Relaxed structures from a DFT study of Ir(cyclo[CCHCHCHCH])(cod) adsorbed on Ir(111)

They can include metastable forms and reference structures, such as a clean host or a free molecule. Learned potentials proposed many of the starting structures, and made any amorphous part.

A slab (C13H16Ir151), relaxed in rev-vdW-DF2 with the first 100 atoms held:
180
Lattice="13.643 0 0 -6.8215 11.8152 0 0 0 30" pbc="T T F"
Ir 1.364 0.788 6
Ir 4.093 0.788 6
Ir 6.821 0.788 6
Ir 9.55 0.788 6
Ir 12.279 0.788 6
Ir 0 3.151 6
Ir 2.729 3.151 6
Ir 5.457 3.151 6
Ir 8.186 3.151 6
Ir 10.914 3.151 6
Ir -1.364 5.514 6
Ir 1.364 5.514 6
Ir 4.093 5.514 6
Ir 6.822 5.514 6
Ir 9.55 5.514 6
Ir -2.729 7.877 6
Ir 0 7.877 6
Ir 2.729 7.877 6
Ir 5.457 7.877 6
Ir 8.186 7.877 6
Ir -4.093 10.24 6
Ir -1.364 10.24 6
Ir 1.364 10.24 6
Ir 4.093 10.24 6
Ir 6.822 10.24 6
Ir 0 0 8.228
Ir 2.729 0 8.228
Ir 5.457 0 8.228
Ir 8.186 0 8.228
Ir 10.914 0 8.228
Ir -1.364 2.363 8.228
Ir 1.364 2.363 8.228
Ir 4.093 2.363 8.228
Ir 6.822 2.363 8.228
Ir 9.55 2.363 8.228
Ir -2.729 4.726 8.228
Ir 0 4.726 8.228
Ir 2.729 4.726 8.228
Ir 5.457 4.726 8.228
Ir 8.186 4.726 8.228
Ir -4.093 7.089 8.228
Ir -1.364 7.089 8.228
Ir 1.364 7.089 8.228
Ir 4.093 7.089 8.228
Ir 6.821 7.089 8.228
Ir -5.457 9.452 8.228
Ir -2.729 9.452 8.228
Ir 0 9.452 8.228
Ir 2.729 9.452 8.228
Ir 5.457 9.452 8.228
Ir 0 1.575 10.456
Ir 2.729 1.575 10.456
Ir 5.457 1.575 10.456
Ir 8.186 1.575 10.456
Ir 10.914 1.575 10.456
Ir -1.364 3.938 10.456
Ir 1.364 3.938 10.456
Ir 4.093 3.938 10.456
Ir 6.822 3.938 10.456
Ir 9.55 3.938 10.456
Ir -2.729 6.301 10.456
Ir 0 6.301 10.456
Ir 2.729 6.301 10.456
Ir 5.457 6.301 10.456
Ir 8.186 6.301 10.456
Ir -4.093 8.665 10.456
Ir -1.364 8.665 10.456
Ir 1.364 8.665 10.456
Ir 4.093 8.665 10.456
Ir 6.821 8.665 10.456
Ir -5.457 11.027 10.456
Ir -2.729 11.027 10.456
Ir 0 11.027 10.456
Ir 2.729 11.027 10.456
Ir 5.457 11.027 10.456
Ir 1.364 0.788 12.684
Ir 4.093 0.788 12.684
Ir 6.821 0.788 12.684
Ir 9.55 0.788 12.684
Ir 12.279 0.788 12.684
Ir 0 3.151 12.684
Ir 2.729 3.151 12.684
Ir 5.457 3.151 12.684
Ir 8.186 3.151 12.684
Ir 10.914 3.151 12.684
Ir -1.364 5.514 12.684
Ir 1.364 5.514 12.684
Ir 4.093 5.514 12.684
Ir 6.822 5.514 12.684
Ir 9.55 5.514 12.684
Ir -2.729 7.877 12.684
Ir 0 7.877 12.684
Ir 2.729 7.877 12.684
Ir 5.457 7.877 12.684
Ir 8.186 7.877 12.684
Ir -4.093 10.24 12.684
Ir -1.364 10.24 12.684
Ir 1.364 10.24 12.684
Ir 4.093 10.24 12.684
Ir 6.822 10.24 12.684
Ir 0 -0.001 14.895
Ir 5.458 0.006 14.897
Ir 8.183 0.004 14.902
Ir 10.91 0 14.895
Ir 1.367 2.365 14.901
Ir 4.102 2.372 14.905
Ir 6.823 2.391 14.926
Ir 9.543 2.376 14.917
Ir 12.274 2.366 14.895
Ir 0.003 4.728 14.901
Ir 2.734 4.741 14.919
Ir 5.467 4.737 14.911
Ir 8.182 4.73 14.928
Ir 10.901 4.723 14.915
Ir -1.367 7.086 14.909
Ir 1.384 7.075 14.919
Ir 4.078 7.084 14.905
Ir 6.852 7.078 14.908
Ir 9.543 7.081 14.92
Ir -2.725 9.448 14.896
Ir 0.002 9.446 14.899
Ir 2.73 9.444 14.895
Ir 5.461 9.448 14.896
Ir 8.188 9.445 14.896
Ir -4.092 11.813 14.891
Ir 5.44 6.39 17.042
Ir 5.437 1.544 17.084
Ir 8.178 1.534 17.07
Ir -0.008 1.566 17.081
Ir 2.724 1.554 17.075
Ir 10.926 1.561 17.078
Ir -1.359 3.927 17.082
Ir 1.342 3.93 17.084
Ir 4.043 3.883 17.069
Ir -2.683 6.324 17.073
Ir -0.007 6.294 17.081
Ir -4.086 8.698 17.082
Ir -1.362 8.673 17.085
Ir 1.364 8.675 17.08
Ir 4.085 8.688 17.074
Ir 6.819 8.693 17.072
Ir -5.458 11.032 17.08
Ir -2.733 11.026 17.087
Ir -0.004 11.014 17.085
Ir 2.725 11.027 17.084
Ir 5.455 11.033 17.083
Ir 9.556 3.902 17.168
Ir 6.804 3.91 17.289
Ir 8.2 6.339 17.257
Ir 2.728 6.294 17.356
C 9.044 4.168 19.232
Ir 4.802 5.156 19.214
C 7.603 3.75 19.33
C 9.02 5.651 19.285
C 7.665 6.122 19.326
H 1.651 3.755 19.355
C 6.766 4.927 19.351
C 2.551 6.644 19.531
H 2.05 7.634 19.474
H 9.881 6.234 19.62
H 4.396 7.716 19.618
H 7.317 2.787 19.758
H 7.355 7.075 19.759
H 9.783 3.646 19.85
H 0.626 5.762 19.918
H 3.699 2.799 20.005
C 3.933 6.827 20.09
C 2.055 4.207 20.296
C 1.656 5.688 20.312
C 3.514 3.819 20.367
H 1.514 3.67 21.102
C 4.474 4.368 21.256
H 1.607 6.061 21.352
H 5.317 3.724 21.523
C 4.175 6.855 21.599
H 5.18 7.28 21.751
H 3.467 7.554 22.083
C 4.124 5.461 22.251
H 3.124 5.261 22.669
H 4.825 5.423 23.097

A slab (C13H16Ir151), relaxed in rev-vdW-DF2 with the first 100 atoms held:
180
Lattice="13.643 0 0 -6.8215 11.8152 0 0 0 30" pbc="T T F"
Ir 1.364 0.788 6
Ir 4.093 0.788 6
Ir 6.821 0.788 6
Ir 9.55 0.788 6
Ir 12.279 0.788 6
Ir 0 3.151 6
Ir 2.729 3.151 6
Ir 5.457 3.151 6
Ir 8.186 3.151 6
Ir 10.914 3.151 6
Ir -1.364 5.514 6
Ir 1.364 5.514 6
Ir 4.093 5.514 6
Ir 6.822 5.514 6
Ir 9.55 5.514 6
Ir -2.729 7.877 6
Ir 0 7.877 6
Ir 2.729 7.877 6
Ir 5.457 7.877 6
Ir 8.186 7.877 6
Ir -4.093 10.24 6
Ir -1.364 10.24 6
Ir 1.364 10.24 6
Ir 4.093 10.24 6
Ir 6.822 10.24 6
Ir 0 0 8.228
Ir 2.729 0 8.228
Ir 5.457 0 8.228
Ir 8.186 0 8.228
Ir 10.914 0 8.228
Ir -1.364 2.363 8.228
Ir 1.364 2.363 8.228
Ir 4.093 2.363 8.228
Ir 6.822 2.363 8.228
Ir 9.55 2.363 8.228
Ir -2.729 4.726 8.228
Ir 0 4.726 8.228
Ir 2.729 4.726 8.228
Ir 5.457 4.726 8.228
Ir 8.186 4.726 8.228
Ir -4.093 7.089 8.228
Ir -1.364 7.089 8.228
Ir 1.364 7.089 8.228
Ir 4.093 7.089 8.228
Ir 6.821 7.089 8.228
Ir -5.457 9.452 8.228
Ir -2.729 9.452 8.228
Ir 0 9.452 8.228
Ir 2.729 9.452 8.228
Ir 5.457 9.452 8.228
Ir 0 1.575 10.456
Ir 2.729 1.575 10.456
Ir 5.457 1.575 10.456
Ir 8.186 1.575 10.456
Ir 10.914 1.575 10.456
Ir -1.364 3.938 10.456
Ir 1.364 3.938 10.456
Ir 4.093 3.938 10.456
Ir 6.822 3.938 10.456
Ir 9.55 3.938 10.456
Ir -2.729 6.301 10.456
Ir 0 6.301 10.456
Ir 2.729 6.301 10.456
Ir 5.457 6.301 10.456
Ir 8.186 6.301 10.456
Ir -4.093 8.665 10.456
Ir -1.364 8.665 10.456
Ir 1.364 8.665 10.456
Ir 4.093 8.665 10.456
Ir 6.821 8.665 10.456
Ir -5.457 11.027 10.456
Ir -2.729 11.027 10.456
Ir 0 11.027 10.456
Ir 2.729 11.027 10.456
Ir 5.457 11.027 10.456
Ir 1.364 0.788 12.684
Ir 4.093 0.788 12.684
Ir 6.821 0.788 12.684
Ir 9.55 0.788 12.684
Ir 12.279 0.788 12.684
Ir 0 3.151 12.684
Ir 2.729 3.151 12.684
Ir 5.457 3.151 12.684
Ir 8.186 3.151 12.684
Ir 10.914 3.151 12.684
Ir -1.364 5.514 12.684
Ir 1.364 5.514 12.684
Ir 4.093 5.514 12.684
Ir 6.822 5.514 12.684
Ir 9.55 5.514 12.684
Ir -2.729 7.877 12.684
Ir 0 7.877 12.684
Ir 2.729 7.877 12.684
Ir 5.457 7.877 12.684
Ir 8.186 7.877 12.684
Ir -4.093 10.24 12.684
Ir -1.364 10.24 12.684
Ir 1.364 10.24 12.684
Ir 4.093 10.24 12.684
Ir 6.822 10.24 12.684
Ir 2.727 0.005 14.926
Ir 8.184 0 14.895
Ir 10.921 0.001 14.899
Ir -1.356 2.36 14.907
Ir 1.38 2.351 14.91
Ir 4.08 2.352 14.938
Ir 6.811 2.365 14.912
Ir 9.549 2.362 14.895
Ir 0.002 4.723 14.9
Ir 2.722 4.719 14.888
Ir 5.451 4.716 14.916
Ir 8.174 4.719 14.909
Ir 10.912 4.727 14.895
Ir -4.094 7.093 14.905
Ir -1.368 7.092 14.898
Ir 1.363 7.09 14.898
Ir 4.094 7.089 14.896
Ir 6.824 7.089 14.9
Ir -5.455 9.468 14.922
Ir -2.734 9.463 14.915
Ir -0.004 9.453 14.898
Ir 2.731 9.453 14.898
Ir 5.467 9.455 14.897
Ir -6.798 11.809 14.924
Ir -1.385 11.8 14.898
Ir 5.559 1.519 17.092
Ir -0.025 1.606 17.061
Ir 8.211 1.577 17.083
Ir 10.916 1.576 17.084
Ir -1.377 3.949 17.084
Ir 6.81 3.934 17.119
Ir 9.552 3.936 17.086
Ir 1.346 3.975 17.073
Ir 4.085 4.044 17.112
Ir -2.726 6.297 17.084
Ir -0.006 6.31 17.087
Ir 2.724 6.311 17.078
Ir 5.464 6.325 17.089
Ir 8.182 6.298 17.09
Ir -4.096 8.615 17.069
Ir -1.351 8.652 17.081
Ir 1.369 8.663 17.081
Ir 4.088 8.672 17.083
Ir 6.805 8.653 17.086
Ir 0.017 11.019 17.075
Ir 2.736 11.024 17.084
Ir 5.43 11.019 17.078
Ir -2.693 11.019 17.152
Ir 2.723 1.624 17.316
Ir -5.474 11.002 17.269
Ir 4.669 2.602 19.218
C -3.191 11.366 19.197
C 3.342 1.03 19.258
C 1.905 1.205 19.342
C -4.523 10.702 19.288
C -5.565 11.687 19.346
H 1.402 2.083 19.748
H -4.633 9.682 19.66
H 7.249 1.96 19.79
H 4.212 5.238 19.8
H -2.382 10.956 19.814
H -6.546 11.521 19.792
H 7.492 4.314 20.119
C 6.494 2.466 20.404
H 2.47 3.768 20.422
C 4.492 4.437 20.491
H 5.61 0.568 20.794
C 3.458 3.544 20.843
C 6.92 3.818 20.921
C 5.523 1.634 21.02
H 6.014 5.767 21.182
C 5.732 4.712 21.323
H 7.621 3.683 21.767
H 2.668 1.925 21.973
C 3.459 2.683 22.083
C 4.806 1.972 22.317
H 5.494 4.594 22.391
H 4.631 1.042 22.878
H 5.466 2.588 22.947
H 3.18 3.29 22.965

A slab (C13H16Ir151), relaxed in rev-vdW-DF2 with the first 100 atoms held:
180
Lattice="13.643 0 0 -6.8215 11.8152 0 0 0 30" pbc="T T F"
Ir 1.364 0.788 6
Ir 4.093 0.788 6
Ir 6.821 0.788 6
Ir 9.55 0.788 6
Ir 12.279 0.788 6
Ir 0 3.151 6
Ir 2.729 3.151 6
Ir 5.457 3.151 6
Ir 8.186 3.151 6
Ir 10.914 3.151 6
Ir -1.364 5.514 6
Ir 1.364 5.514 6
Ir 4.093 5.514 6
Ir 6.822 5.514 6
Ir 9.55 5.514 6
Ir -2.729 7.877 6
Ir 0 7.877 6
Ir 2.729 7.877 6
Ir 5.457 7.877 6
Ir 8.186 7.877 6
Ir -4.093 10.24 6
Ir -1.364 10.24 6
Ir 1.364 10.24 6
Ir 4.093 10.24 6
Ir 6.822 10.24 6
Ir 0 0 8.228
Ir 2.729 0 8.228
Ir 5.457 0 8.228
Ir 8.186 0 8.228
Ir 10.914 0 8.228
Ir -1.364 2.363 8.228
Ir 1.364 2.363 8.228
Ir 4.093 2.363 8.228
Ir 6.822 2.363 8.228
Ir 9.55 2.363 8.228
Ir -2.729 4.726 8.228
Ir 0 4.726 8.228
Ir 2.729 4.726 8.228
Ir 5.457 4.726 8.228
Ir 8.186 4.726 8.228
Ir -4.093 7.089 8.228
Ir -1.364 7.089 8.228
Ir 1.364 7.089 8.228
Ir 4.093 7.089 8.228
Ir 6.821 7.089 8.228
Ir -5.457 9.452 8.228
Ir -2.729 9.452 8.228
Ir 0 9.452 8.228
Ir 2.729 9.452 8.228
Ir 5.457 9.452 8.228
Ir 0 1.575 10.456
Ir 2.729 1.575 10.456
Ir 5.457 1.575 10.456
Ir 8.186 1.575 10.456
Ir 10.914 1.575 10.456
Ir -1.364 3.938 10.456
Ir 1.364 3.938 10.456
Ir 4.093 3.938 10.456
Ir 6.822 3.938 10.456
Ir 9.55 3.938 10.456
Ir -2.729 6.301 10.456
Ir 0 6.301 10.456
Ir 2.729 6.301 10.456
Ir 5.457 6.301 10.456
Ir 8.186 6.301 10.456
Ir -4.093 8.665 10.456
Ir -1.364 8.665 10.456
Ir 1.364 8.665 10.456
Ir 4.093 8.665 10.456
Ir 6.821 8.665 10.456
Ir -5.457 11.027 10.456
Ir -2.729 11.027 10.456
Ir 0 11.027 10.456
Ir 2.729 11.027 10.456
Ir 5.457 11.027 10.456
Ir 1.364 0.788 12.684
Ir 4.093 0.788 12.684
Ir 6.821 0.788 12.684
Ir 9.55 0.788 12.684
Ir 12.279 0.788 12.684
Ir 0 3.151 12.684
Ir 2.729 3.151 12.684
Ir 5.457 3.151 12.684
Ir 8.186 3.151 12.684
Ir 10.914 3.151 12.684
Ir -1.364 5.514 12.684
Ir 1.364 5.514 12.684
Ir 4.093 5.514 12.684
Ir 6.822 5.514 12.684
Ir 9.55 5.514 12.684
Ir -2.729 7.877 12.684
Ir 0 7.877 12.684
Ir 2.729 7.877 12.684
Ir 5.457 7.877 12.684
Ir 8.186 7.877 12.684
Ir -4.093 10.24 12.684
Ir -1.364 10.24 12.684
Ir 1.364 10.24 12.684
Ir 4.093 10.24 12.684
Ir 6.822 10.24 12.684
Ir 2.727 0.002 14.895
Ir -1.363 2.361 14.899
Ir 1.365 2.376 14.909
Ir 4.094 2.363 14.896
Ir 6.824 2.357 14.899
Ir 9.552 2.353 14.897
Ir -2.728 4.725 14.896
Ir 0.005 4.737 14.915
Ir 2.723 4.732 14.908
Ir 5.456 4.728 14.894
Ir 8.187 4.724 14.897
Ir -4.094 7.09 14.897
Ir -1.362 7.099 14.886
Ir 1.366 7.105 14.94
Ir 4.094 7.114 14.9
Ir 6.818 7.092 14.898
Ir 0.018 9.444 14.912
Ir -2.725 9.452 14.9
Ir 2.723 9.45 14.928
Ir 5.445 9.451 14.915
Ir 8.181 9.454 14.898
Ir -1.357 11.809 14.907
Ir 1.381 11.798 14.924
Ir 4.081 11.806 14.921
Ir 6.817 11.814 14.905
Ir 0.002 1.58 17.09
Ir 2.732 1.575 17.086
Ir 5.457 1.574 17.084
Ir 8.179 1.604 17.078
Ir 10.916 1.597 17.085
Ir -1.38 3.922 17.09
Ir 1.361 3.946 17.114
Ir 4.105 3.918 17.082
Ir 6.828 3.935 17.084
Ir 9.541 3.939 17.083
Ir 2.825 6.241 17.088
Ir -2.74 6.3 17.078
Ir -0.092 6.256 17.109
Ir 5.474 6.291 17.076
Ir 8.189 6.298 17.081
Ir -4.102 8.666 17.087
Ir -1.405 8.661 17.073
Ir 6.84 8.659 17.082
Ir -5.452 11.028 17.084
Ir -2.744 11.034 17.084
Ir -0.039 11.035 17.062
Ir 5.499 11.055 17.069
Ir 4.118 8.638 17.154
Ir 1.319 8.646 17.326
Ir 2.744 11.057 17.265
Ir 1.452 6.498 19.221
C 3.579 8.906 19.2
C 2.152 8.425 19.269
C 1.286 9.584 19.349
C 3.493 10.393 19.284
C 2.12 10.808 19.345
H 2.904 4.269 19.708
H 4.323 10.998 19.65
H -1.215 6.068 19.83
H 4.334 8.41 19.821
H 0.274 9.587 19.753
H 1.778 11.744 19.788
H -0.49 3.807 20.062
C 2.316 4.878 20.406
C -0.316 5.887 20.43
H 3.922 6.293 20.388
C 2.923 6.102 20.799
C -0.147 4.458 20.885
H -0.234 7.967 20.857
H 1.466 3.024 21.049
C 0.264 7.013 21.052
C 1.309 4.097 21.235
H -0.821 4.26 21.741
H 3.018 7.863 21.987
C 2.595 6.849 22.069
H 1.509 4.263 22.306
C 1.08 6.951 22.334
H 0.738 6.101 22.943
H 3.108 6.373 22.927
H 0.878 7.853 22.929

A slab (C13H16Ir151), relaxed in rev-vdW-DF2 with the first 100 atoms held:
180
Lattice="13.643 0 0 -6.8215 11.8152 0 0 0 30" pbc="T T F"
Ir 1.364 0.788 6
Ir 4.093 0.788 6
Ir 6.821 0.788 6
Ir 9.55 0.788 6
Ir 12.279 0.788 6
Ir 0 3.151 6
Ir 2.729 3.151 6
Ir 5.457 3.151 6
Ir 8.186 3.151 6
Ir 10.914 3.151 6
Ir -1.364 5.514 6
Ir 1.364 5.514 6
Ir 4.093 5.514 6
Ir 6.822 5.514 6
Ir 9.55 5.514 6
Ir -2.729 7.877 6
Ir 0 7.877 6
Ir 2.729 7.877 6
Ir 5.457 7.877 6
Ir 8.186 7.877 6
Ir -4.093 10.24 6
Ir -1.364 10.24 6
Ir 1.364 10.24 6
Ir 4.093 10.24 6
Ir 6.822 10.24 6
Ir 0 0 8.228
Ir 2.729 0 8.228
Ir 5.457 0 8.228
Ir 8.186 0 8.228
Ir 10.914 0 8.228
Ir -1.364 2.363 8.228
Ir 1.364 2.363 8.228
Ir 4.093 2.363 8.228
Ir 6.822 2.363 8.228
Ir 9.55 2.363 8.228
Ir -2.729 4.726 8.228
Ir 0 4.726 8.228
Ir 2.729 4.726 8.228
Ir 5.457 4.726 8.228
Ir 8.186 4.726 8.228
Ir -4.093 7.089 8.228
Ir -1.364 7.089 8.228
Ir 1.364 7.089 8.228
Ir 4.093 7.089 8.228
Ir 6.821 7.089 8.228
Ir -5.457 9.452 8.228
Ir -2.729 9.452 8.228
Ir 0 9.452 8.228
Ir 2.729 9.452 8.228
Ir 5.457 9.452 8.228
Ir 0 1.575 10.456
Ir 2.729 1.575 10.456
Ir 5.457 1.575 10.456
Ir 8.186 1.575 10.456
Ir 10.914 1.575 10.456
Ir -1.364 3.938 10.456
Ir 1.364 3.938 10.456
Ir 4.093 3.938 10.456
Ir 6.822 3.938 10.456
Ir 9.55 3.938 10.456
Ir -2.729 6.301 10.456
Ir 0 6.301 10.456
Ir 2.729 6.301 10.456
Ir 5.457 6.301 10.456
Ir 8.186 6.301 10.456
Ir -4.093 8.665 10.456
Ir -1.364 8.665 10.456
Ir 1.364 8.665 10.456
Ir 4.093 8.665 10.456
Ir 6.821 8.665 10.456
Ir -5.457 11.027 10.456
Ir -2.729 11.027 10.456
Ir 0 11.027 10.456
Ir 2.729 11.027 10.456
Ir 5.457 11.027 10.456
Ir 1.364 0.788 12.684
Ir 4.093 0.788 12.684
Ir 6.821 0.788 12.684
Ir 9.55 0.788 12.684
Ir 12.279 0.788 12.684
Ir 0 3.151 12.684
Ir 2.729 3.151 12.684
Ir 5.457 3.151 12.684
Ir 8.186 3.151 12.684
Ir 10.914 3.151 12.684
Ir -1.364 5.514 12.684
Ir 1.364 5.514 12.684
Ir 4.093 5.514 12.684
Ir 6.822 5.514 12.684
Ir 9.55 5.514 12.684
Ir -2.729 7.877 12.684
Ir 0 7.877 12.684
Ir 2.729 7.877 12.684
Ir 5.457 7.877 12.684
Ir 8.186 7.877 12.684
Ir -4.093 10.24 12.684
Ir -1.364 10.24 12.684
Ir 1.364 10.24 12.684
Ir 4.093 10.24 12.684
Ir 6.822 10.24 12.684
Ir 0.013 0.01 14.924
Ir 2.718 0.006 14.925
Ir 5.455 0.001 14.902
Ir 8.188 -0.001 14.893
Ir 10.923 0.008 14.916
Ir 1.363 2.348 14.925
Ir 4.07 2.349 14.938
Ir 6.821 2.363 14.901
Ir 9.561 2.356 14.907
Ir 12.267 2.375 14.884
Ir -2.725 4.723 14.894
Ir -0.003 4.715 14.913
Ir 2.729 4.717 14.899
Ir 5.459 4.72 14.897
Ir 8.192 4.722 14.899
Ir -4.092 7.087 14.901
Ir -1.362 7.085 14.893
Ir 1.368 7.086 14.9
Ir 4.096 7.086 14.897
Ir 6.828 7.089 14.896
Ir 2.733 9.45 14.9
Ir -5.458 9.477 14.936
Ir -2.731 9.452 14.901
Ir 0.001 9.451 14.897
Ir 5.466 9.452 14.892
Ir -0.018 1.579 17.118
Ir 5.488 1.576 17.079
Ir 8.187 1.569 17.085
Ir 10.905 1.566 17.119
Ir -1.354 3.949 17.126
Ir 6.828 3.94 17.085
Ir 9.532 3.945 17.073
Ir 1.382 3.992 17.073
Ir 4.115 3.961 17.087
Ir -2.718 6.296 17.081
Ir 0.007 6.309 17.085
Ir 2.739 6.308 17.086
Ir 5.458 6.3 17.086
Ir 8.188 6.295 17.083
Ir -4.078 8.632 17.077
Ir 6.811 8.634 17.085
Ir -1.354 8.651 17.082
Ir 1.367 8.663 17.083
Ir 4.092 8.653 17.086
Ir -2.674 10.997 17.066
Ir 0.017 11.023 17.084
Ir 2.726 11.017 17.087
Ir 5.422 10.985 17.064
Ir 2.786 1.595 17.299
Ir -5.441 10.964 17.284
C 0.506 1.27 19.086
C 1.879 1.849 19.271
Ir -1.195 2.445 19.333
H 10.084 3.927 19.31
C -4.73 11.31 19.341
C -6.133 11.611 19.255
C 2.838 0.782 19.352
H 6.729 10.95 19.635
H 2.036 2.853 19.669
H 3.821 0.87 19.816
H -4.324 10.409 19.801
H -1.588 5.076 19.877
H 9.635 0.729 20.133
C 10.624 3.528 20.187
H 11.884 0.001 20.347
C -1.83 4.206 20.501
C 11.644 0.994 20.742
H 8.722 2.778 20.776
C 10.17 1.185 20.983
C 9.772 2.668 21.088
C -0.954 1.699 21.407
H 0.001 1.173 21.482
H -0.114 4.517 21.717
C -1.153 4.175 21.85
H 9.86 0.625 21.886
H 9.829 3.027 22.127
C -1.153 2.768 22.469
H -1.637 4.91 22.522
H 11.562 2.584 23.028
H -0.336 2.695 23.202
